Relaxed structures: Cd0.25Zn0.75O/Mg0.375Zn0.625O on ZnO(0001)

Each layer is strained to the substrate's lattice, and an alloy is one quasirandom cell.

A superlattice of the two layers (Cd6Mg8O48Zn34), relaxed in r2SCAN:
96
Lattice="6.456 0 0 -3.228 5.5911 0 0 0 32.1079" pbc="T T T"
O 1.745 0.917 0.624
O 4.753 0.919 0.645
O 0.018 3.884 0.623
O 3.243 3.742 0.722
Zn -1.597 4.702 1.336
Zn 3.241 1.885 1.406
Zn 1.628 4.696 1.353
Cd 0.029 1.906 1.461
O -1.671 4.775 3.299
O 1.716 4.754 3.322
O 3.231 1.877 3.419
O 0.04 1.836 3.605
Zn 3.262 3.769 3.992
Zn 4.849 0.96 4.094
Zn 1.646 0.937 4.171
Cd 0.006 3.86 4.317
O 4.968 0.978 6.049
O 3.409 3.809 5.954
O 1.556 0.869 6.164
O -0.041 3.69 6.482
Zn 0.024 1.815 6.937
Cd 3.271 1.909 6.964
Zn -1.623 4.684 6.971
Cd 1.777 4.68 7.068
O -0.029 1.829 8.966
O -1.676 4.647 8.967
O 3.211 1.871 9.136
O 1.614 4.645 9.224
Zn -0.059 3.703 9.637
Zn 1.582 0.91 9.673
Zn 4.831 0.947 9.749
Zn 3.242 3.715 9.804
O 1.685 0.874 11.629
O -0.05 3.831 11.619
O 4.72 0.899 11.693
O 3.209 3.702 11.77
Zn 1.58 4.655 12.325
Zn 3.188 1.842 12.423
Zn -1.643 4.668 12.373
Cd -0.005 1.871 12.521
O -1.753 4.737 14.334
O 1.692 4.727 14.304
O 3.193 1.853 14.427
O -0.027 1.777 14.671
Zn 4.773 0.901 15.147
Zn 3.194 3.729 15.071
Zn 1.626 0.909 15.174
Cd -0.025 3.843 15.255
O 1.597 0.884 17.148
O 4.807 0.878 17.131
O 3.202 3.694 17.069
O -0.024 3.68 17.409
Mg -0.029 1.776 17.788
Zn 3.206 1.832 17.785
Zn -1.684 4.634 17.844
Zn 1.633 4.635 17.851
O -0.024 1.817 19.746
O 3.209 1.838 19.755
O -1.646 4.63 19.801
O 1.604 4.624 19.811
Zn 1.582 0.909 20.422
Zn 4.829 0.909 20.425
Mg -0.027 3.678 20.356
Zn 3.215 3.69 20.454
O -0.001 3.706 22.323
O 1.598 0.914 22.388
O 4.83 0.898 22.39
O 3.206 3.705 22.413
Zn 3.222 1.835 23.038
Zn -0.023 1.868 23.028
Zn -1.603 4.621 23.01
Mg 1.584 4.629 23
O 0.001 1.844 24.996
O 3.231 1.85 24.999
O -1.613 4.653 24.977
O 1.626 4.656 24.951
Mg 1.625 0.921 25.591
Mg 4.836 0.916 25.595
Zn 0.015 3.727 25.622
Mg 3.229 3.715 25.576
O 4.87 0.946 27.549
O 1.608 0.95 27.547
O 3.239 3.74 27.527
O 0.012 3.724 27.593
Mg 0.01 1.864 28.218
Zn 3.242 1.871 28.184
Zn -1.615 4.679 28.203
Zn 1.638 4.676 28.207
O 3.241 1.902 30.147
O 0.01 1.91 30.175
O -1.608 4.674 30.169
O 1.629 4.677 30.172
Zn 1.627 0.957 30.784
Zn 4.85 0.957 30.798
Mg 0.011 3.772 30.794
Zn 3.238 3.753 30.842

A superlattice of the two layers (Cd7Mg8O48Zn33), relaxed in r2SCAN:
96
Lattice="6.456 0 0 -3.228 5.5911 0 0 0 32.1079" pbc="T T T"
O 0.038 1.803 0.632
O 1.708 4.725 0.64
O -1.665 4.752 0.624
O 3.237 1.872 0.728
Zn 4.884 0.956 1.316
Zn 3.26 3.759 1.296
Zn 1.614 0.95 1.383
Cd 0.005 3.755 1.551
O 3.42 3.824 3.239
O 5.021 1.038 3.262
O 1.549 0.905 3.376
O -0.023 3.718 3.716
Zn 0.051 1.853 4.207
Cd 3.286 1.901 4.177
Zn -1.604 4.721 4.191
Cd 1.782 4.739 4.278
O -0.007 1.854 6.209
O -1.653 4.675 6.181
O 3.234 1.896 6.351
O 1.643 4.676 6.434
Zn -0.031 3.739 6.838
Zn 1.609 0.931 6.889
Zn 4.846 0.969 6.974
Zn 3.264 3.741 7.014
O 1.718 0.898 8.834
O -0.021 3.873 8.806
O 4.748 0.921 8.915
O 3.235 3.729 8.983
Zn 1.599 4.676 9.544
Zn 3.212 1.865 9.631
Zn -1.608 4.693 9.574
Cd 0.031 1.917 9.692
O 1.685 4.722 11.523
O -1.683 4.755 11.527
O 3.21 1.861 11.635
O 0.022 1.816 11.829
Zn 3.238 3.754 12.199
Zn 4.826 0.93 12.284
Zn 1.634 0.92 12.383
Cd -0.012 3.837 12.55
O 4.949 0.953 14.238
O 3.398 3.776 14.16
O 1.548 0.84 14.364
O -0.051 3.663 14.711
Zn 0.011 1.777 15.124
Cd 3.258 1.876 15.17
Zn -1.643 4.659 15.174
Cd 1.773 4.664 15.261
O -0.038 1.79 17.131
O -1.67 4.61 17.156
O 3.2 1.819 17.342
O 1.582 4.607 17.415
Mg -0.07 3.648 17.791
Zn 1.55 0.868 17.862
Zn 4.845 0.907 17.929
Zn 3.231 3.69 17.949
O 1.568 0.884 19.826
O -0.044 3.674 19.758
O 4.817 0.887 19.882
O 3.196 3.695 19.895
Mg 1.551 4.603 20.429
Zn -0.033 1.849 20.492
Zn 3.189 1.818 20.475
Zn -1.618 4.604 20.483
O -0.02 1.822 22.447
O 3.2 1.83 22.435
O -1.64 4.634 22.436
O 1.595 4.631 22.381
Mg 1.603 0.901 23.039
Mg 4.807 0.892 23.019
Mg 3.196 3.694 23.017
Zn -0.009 3.708 23.06
O 1.583 0.928 24.984
O 4.841 0.924 24.969
O -0.014 3.705 25.023
O 3.207 3.716 24.969
Mg -0.019 1.843 25.629
Zn 3.216 1.843 25.618
Zn -1.64 4.657 25.631
Zn 1.606 4.662 25.64
O -0.008 1.89 27.573
O 3.228 1.873 27.576
O -1.61 4.664 27.593
O 1.6 4.665 27.604
Zn 1.601 0.948 28.209
Zn 4.848 0.95 28.226
Mg -0.009 3.734 28.217
Zn 3.228 3.736 28.223
O 4.847 0.944 30.188
O 1.638 0.961 30.166
O 3.231 3.74 30.188
O 0.031 3.758 30.165
Zn 0.014 1.892 30.796
Zn 3.244 1.881 30.845
Zn -1.592 4.677 30.788
Mg 1.632 4.681 30.81
